Relaxed structures: amorphous Co74P18Ta8

A learned potential made each cell by melting and quenching, and DFT then relaxed it at 0 K.

A cell of the glass, with its volume free (Co74P18Ta8), relaxed in r2SCAN:
100
Lattice="10.4312 0 0 0 10.4312 0 0 0 10.4312" pbc="T T T"
Co 0.77 2.842 0.084
Co 0.121 5.337 0.191
P 8.981 10.081 0.205
Ta 8.572 3.751 0.355
Co 6.705 5.666 0.448
Co 6.882 9.144 0.4
Co 4.479 9.917 0.369
Co 2.592 0.976 0.482
P 5.526 7.455 0.539
P 8.731 6.525 0.609
Co 2.308 4.805 1.067
Co 4.676 1.935 1.205
Co 3.48 7.009 1.158
Co 9.382 1.705 1.458
Co 4.698 4.24 1.48
Co 1.107 7.151 1.467
Co 0.728 9.76 1.785
P 1.082 1.577 1.922
Co 9.302 8.345 1.906
Co 8.008 0.018 2.049
P 5.874 0.231 2.01
P 2.761 8.976 2.044
Co 6.94 2.445 2.084
Co 0.326 3.734 2.229
Co 7.32 7.374 2.286
P 7.014 4.677 2.366
Co 5.051 8.609 2.402
Co 3.752 0.327 2.725
Co 9.418 5.91 2.677
Co 5.347 6.187 2.707
P 3.488 5.226 3.134
Ta 2.854 2.796 3.2
Co 1.311 5.524 3.312
Co 3.024 7.388 3.564
Co 0.489 7.749 3.632
Ta 8.81 3.578 3.815
Co 9.765 9.889 3.778
Co 5.599 1.459 3.906
Co 0.283 1.744 3.937
Co 5.463 3.92 3.922
Co 6.883 9.601 3.872
Co 8.275 1.258 4
Co 1.884 9.789 4.065
P 6.118 7.629 4.205
Co 7.249 5.648 4.444
Co 8.482 7.976 4.573
Co 4.489 9.248 4.714
P 3.491 0.883 4.852
Co 0.652 3.946 4.901
Co 3.226 4.528 5.306
Ta 9.799 6.098 5.307
Co 4.57 6.586 5.44
P 6.802 0.589 5.487
P 2.601 8.266 5.565
P 0.491 0.473 5.719
Co 4.538 2.682 5.704
Co 7.1 2.787 5.653
Co 1.736 6.343 5.661
Co 2.024 2.23 5.812
Co 0.374 8.618 5.817
Co 8.758 10.038 5.996
Co 9.522 2.057 6.438
Co 5.814 4.59 6.364
Co 8.749 4.284 6.47
Ta 6.585 8.697 6.568
Co 2.405 10.27 6.554
Co 4.902 0.449 6.692
Co 7.5 6.321 6.707
P 1.506 4.179 6.919
Co 4.117 8.492 7.084
Co 9.12 7.866 7.362
Co 7.37 1.033 7.498
Co 3.03 6.049 7.589
Co 5.246 6.505 7.672
P 5.656 2.375 7.773
Co 3.783 3.615 7.769
Co 0.021 10.142 7.808
Co 0.402 6.058 7.914
Co 1.608 8.175 7.869
Ta 1.607 1.781 8.275
Co 7.643 3.276 8.295
Co 10.06 3.78 8.501
Co 8.156 9.628 8.617
P 3.308 9.98 8.604
Co 5.687 9.74 8.706
P 6.498 5.101 8.764
Co 8.613 5.769 8.873
Co 6.927 7.546 9
Co 4.249 1.428 9.124
Co 9.286 1.612 9.069
Co 1.888 4.415 9.091
Co 4.098 7.84 9.319
Co 2.042 6.622 9.731
Ta 10.157 8.075 9.669
Co 4.209 5.443 9.76
Co 5.658 3.429 9.891
Co 0.522 0.372 10.114
Ta 6.859 1.197 10.106
P 3.327 3.144 10.2
Co 2.171 9.01 10.282

A cell of the glass, with its volume free (Co74P18Ta8), relaxed in r2SCAN:
100
Lattice="10.426 0 0 0 10.426 0 0 0 10.426" pbc="T T T"
Co 2.482 9.558 0.019
Co 7.81 0.019 0.111
Co 7.802 4.791 0.238
Ta 10.268 3.847 0.42
Ta 3.755 4.969 0.429
Co 7.261 7.204 0.364
P 0.92 7.874 0.39
Co 1.198 1.446 0.516
Co 5.806 3.397 0.608
Co 1.399 5.627 0.937
Co 3.811 2.3 1.023
Ta 4.636 7.864 1.038
Co 7.968 2.385 1.061
P 6.297 9.602 1.509
Co 5.973 5.649 1.607
Co 8.759 8.529 1.586
Co 4.02 10.337 1.756
Co 9.135 0.465 2.005
Co 0.733 9.682 1.982
Co 2.105 3.426 2.124
Co 2.483 7.94 2.204
P 2.246 1.046 2.312
Co 8.426 5.971 2.328
Co 0.113 7.126 2.331
Ta 6.015 1.544 2.529
P 9.055 3.35 2.657
Co 6.965 3.911 2.705
Co 4.565 4.062 2.936
Co 6.767 7.651 2.877
Co 0.322 1.912 2.955
Co 0.196 4.704 3.004
Co 2.472 5.611 3.005
Co 4.462 6.572 3.124
Co 7.528 9.915 3.395
Co 3.867 1.656 3.722
Ta 4.824 9.316 3.806
Co 2.451 9.973 3.815
Co 8.21 1.813 3.942
P 0.827 8.487 3.937
Co 8.967 8.091 4.117
Co 10.04 10.358 4.217
P 2.538 3.565 4.38
Co 6.46 5.689 4.389
P 9.667 6.04 4.436
Co 8.388 4.244 4.683
Co 2.749 7.603 4.671
Co 6.058 3.234 4.853
Co 0.225 3.221 4.977
Co 5.995 0.738 5.057
Co 1.746 1.442 5.122
Co 1.446 5.467 5.083
P 4.903 7.2 5.164
Co 3.873 5.158 5.386
Co 6.865 8.521 5.443
P 8.142 0.055 5.45
Co 3.694 0.168 5.884
Co 0.342 7.369 5.925
Co 1.279 9.55 5.937
Co 3.94 2.573 6
Co 8.132 6.635 6.093
Co 10.155 1.131 6.364
Co 9.984 5.077 6.45
Co 7.657 1.942 6.459
Co 9.284 9.075 6.654
Co 4.681 8.642 6.824
Co 7.38 4.412 6.891
Co 5.7 6.217 6.891
P 9.401 3.098 6.988
Ta 1.861 3.78 6.985
P 5.107 4.129 6.995
P 5.56 1.506 7.099
Ta 2.669 6.982 7.154
Co 6.848 10.139 7.4
Co 2.267 1.36 7.55
P 6.694 8 7.742
P 9.664 6.608 7.924
Co 2.53 9.416 7.899
P 0.507 10.262 7.988
Co 8.871 0.465 8.342
Co 3.598 5.084 8.315
Co 4.483 0.212 8.445
Co 0.603 8.076 8.527
Co 0.192 2.303 8.632
Co 7.618 6.232 8.603
Co 4.455 2.683 8.669
Co 9.232 4.494 8.701
Co 1.087 5.442 8.834
Ta 7.485 2.54 9.004
Co 5.981 4.588 9.024
P 4.068 8.552 9.046
Co 8.475 8.582 9.063
Co 5.244 6.733 9.294
Co 2.167 3.4 9.632
Co 6.133 9.108 9.65
P 2.973 1.24 9.676
Co 2.691 7.068 9.783
Co 10.263 9.762 10.193
Co 5.71 1.092 10.315
P 9.519 1.427 10.299
Co 9.571 6.549 10.302

A cell of the glass, with its volume free (Co74P18Ta8), relaxed in r2SCAN:
100
Lattice="10.4245 0 0 0 10.4245 0 0 0 10.4245" pbc="T T T"
Co 5.483 8.732 0.177
P 0.393 5.911 0.511
Co 3.27 9.997 0.508
Co 5.058 3.933 0.657
Co 1.372 3.934 0.754
Co 4.978 1.245 0.925
P 2.661 1.84 0.945
P 3.618 7.604 0.874
Co 8.156 5.987 1.047
Co 1.091 0.345 1.135
Co 9.675 2.347 1.089
Co 7.537 3.683 1.067
Co 3.348 5.405 1.156
Co 7.512 1.393 1.421
Co 5.8 6.423 1.537
Ta 7.621 9.049 1.488
P 10.281 9.096 1.751
Co 9.663 4.469 2.237
Co 10.152 7.06 2.162
Co 2.114 8.683 2.211
Co 3.208 3.269 2.429
Co 9.391 0.476 2.471
P 5.85 2.932 2.549
Ta 4.863 9.169 2.603
Co 3.23 0.744 2.862
Ta 0.869 2.283 2.989
Co 7.896 7.133 3.045
Co 4.69 4.822 3.081
Ta 1.602 5.267 3.055
Co 3.652 7.033 3.109
Co 6.032 0.848 3.234
Co 7.229 4.858 3.215
Co 8.212 2.548 3.376
Co 1.059 10.156 3.619
P 5.801 6.75 3.76
Co 9.444 8.789 4.012
P 7.981 0.263 4.058
Co 1.217 7.542 4.201
Co 9.626 6.185 4.309
Co 6.853 8.862 4.317
Co 4.438 2.602 4.39
Co 9.969 3.891 4.509
Co 3.106 9.238 4.46
P 4.56 0.435 4.835
Co 2.213 3.588 4.753
Co 9.912 1.077 4.856
Co 3.384 5.69 5.023
P 7.711 3.854 5.154
Co 5.692 4.859 5.237
Co 2.323 1.127 5.295
Co 6.748 1.762 5.433
Co 7.415 6.48 5.378
Co 4.986 7.597 5.604
P 2.699 7.542 5.8
P 0.613 2.744 5.927
Ta 0.88 9.425 6.014
P 4 3.93 6.215
Ta 1.07 5.473 6.248
Co 9.649 7.487 6.315
Co 8.489 10.06 6.29
Co 5.769 9.993 6.406
Co 8.976 5.082 6.45
P 7.167 8.265 6.552
Co 8.79 2.426 6.655
Co 4.631 1.793 6.9
Co 3.471 9.189 7.013
Co 0.379 1.029 7.219
Co 2.376 2.899 7.205
Co 6.711 3.559 7.274
Co 5.823 5.744 7.38
P 2.624 0.761 7.502
Co 3.621 6.456 7.514
Co 6.905 1.171 7.701
Co 1.498 7.616 7.84
Co 0.104 3.73 7.895
Co 7.923 6.767 8.059
Co 5.505 7.998 8.055
P 8.975 0.572 8.315
Co 9.945 8.909 8.262
P 8.495 4.465 8.366
Co 4.275 4.171 8.507
Co 10.237 6.214 8.539
Co 7.569 9.165 8.7
Ta 4.828 10.402 8.815
P 2.01 4.031 8.992
Co 1.66 9.933 8.995
Co 3.361 8.202 9.209
Co 3.351 1.907 9.329
Co 8.306 2.386 9.38
Co 5.826 2.497 9.374
Ta 0.683 1.911 9.585
Co 6.724 4.879 9.569
Co 2.25 6.045 9.657
Co 4.773 6.267 9.699
Co 6.905 0.423 10.037
P 6.906 7.21 9.984
Co 9.523 4.336 10.205
Co 9.121 7.763 10.202
Co 1.048 8.134 10.405
Co 9.403 10.33 10.382

A cell of the glass, with its volume free (Co74P18Ta8), relaxed in r2SCAN:
100
Lattice="10.4316 0 0 0 10.4316 0 0 0 10.4316" pbc="T T T"
P 3.131 2.004 0.101
Co 0.343 5.09 0.143
Co 4.926 5.28 0.144
Co 5.187 2.893 0.379
P 8.671 0.019 0.489
Co 7.079 7.153 0.689
Co 5.258 0.355 0.811
Co 7.298 4.458 0.803
Co 0.244 0.831 0.97
Co 9.433 3.251 1.159
Co 2.771 8.902 1.151
Co 7.327 1.764 1.266
Co 1.666 2.994 1.41
Co 9.225 8.369 1.408
P 2.013 5.156 1.467
Co 5.13 8.269 1.587
Co 9.018 5.95 1.868
Co 3.533 6.615 1.867
Co 3.825 4.126 2.044
Co 0.977 7.063 1.969
P 0.818 9.33 1.957
Co 7.11 9.638 1.968
Co 3.842 1.747 2.248
Co 5.704 5.678 2.325
Co 6.025 3.211 2.587
P 4.07 10.051 2.588
Co 0.225 4.621 2.737
P 0.345 2.326 2.922
Ta 9.131 0.428 3.011
P 7.52 4.744 3.056
Ta 7.497 7.497 3.269
Co 1.402 0.391 3.461
Co 6.619 1.033 3.468
Co 8.728 2.979 3.631
Co 2.343 5.537 3.801
P 4.842 7.015 3.754
Ta 2.641 8.273 3.759
Co 10.294 8.662 3.788
Co 2.351 2.836 3.957
Co 5.424 9.12 3.981
P 0.261 6.539 4.077
P 4.835 2.184 4.181
Co 4.465 4.327 4.303
Co 8.865 5.447 4.52
Co 7.79 9.547 4.536
Co 3.567 0.476 4.641
Co 6.384 5.791 4.896
Co 0.519 4.355 5.024
Co 6.679 3.233 5.102
Co 0.186 1.937 5.156
Co 8.167 1.357 5.387
Co 3.849 6.341 5.569
Co 9.112 7.702 5.621
Co 9.886 10.163 5.597
Co 1.651 9.562 5.715
Ta 5.884 0.33 5.929
P 6.706 8.189 5.925
P 2.33 1.891 6.003
Co 2.613 4.249 6.038
Co 3.986 8.753 6.022
Co 8.924 3.492 6.061
Ta 1.533 6.899 6.3
Co 4.539 2.463 6.376
P 5.055 4.662 6.443
Co 9.726 5.575 6.796
Co 7.258 4.765 6.998
Co 8.064 9.791 7.118
Co 3.434 0.239 7.23
Co 0.6 3.354 7.158
Co 5.709 6.707 7.182
Co 1.038 0.783 7.406
Co 9.297 1.615 7.429
Co 7.012 2.23 7.434
Co 10.18 8.766 7.52
Co 8.101 7.146 7.627
P 3.738 7.579 7.792
Co 5.766 9.088 7.877
Co 3.492 5.433 7.975
Co 1.946 8.858 8.042
Co 2.832 2.565 8.15
P 1.35 4.981 8.403
Co 5.089 3.773 8.474
Co 0.045 6.772 8.715
Ta 5.041 1.211 8.81
Co 9.09 4.338 8.813
Co 9.924 0.094 9.063
Co 6.895 5.707 9.132
Co 7.278 0.171 9.199
P 6.999 3.434 9.34
Co 2.061 0.376 9.532
Ta 0.627 2.59 9.519
Co 5.041 7.216 9.532
Co 8.624 8.471 9.482
Co 3.84 9.256 9.519
Co 8.626 2.061 9.732
Ta 2.414 6.91 9.924
Co 2.892 4.19 10.026
P 6.15 9.013 10.142
P 8.879 6.296 10.151
Co 0.697 8.812 10.173
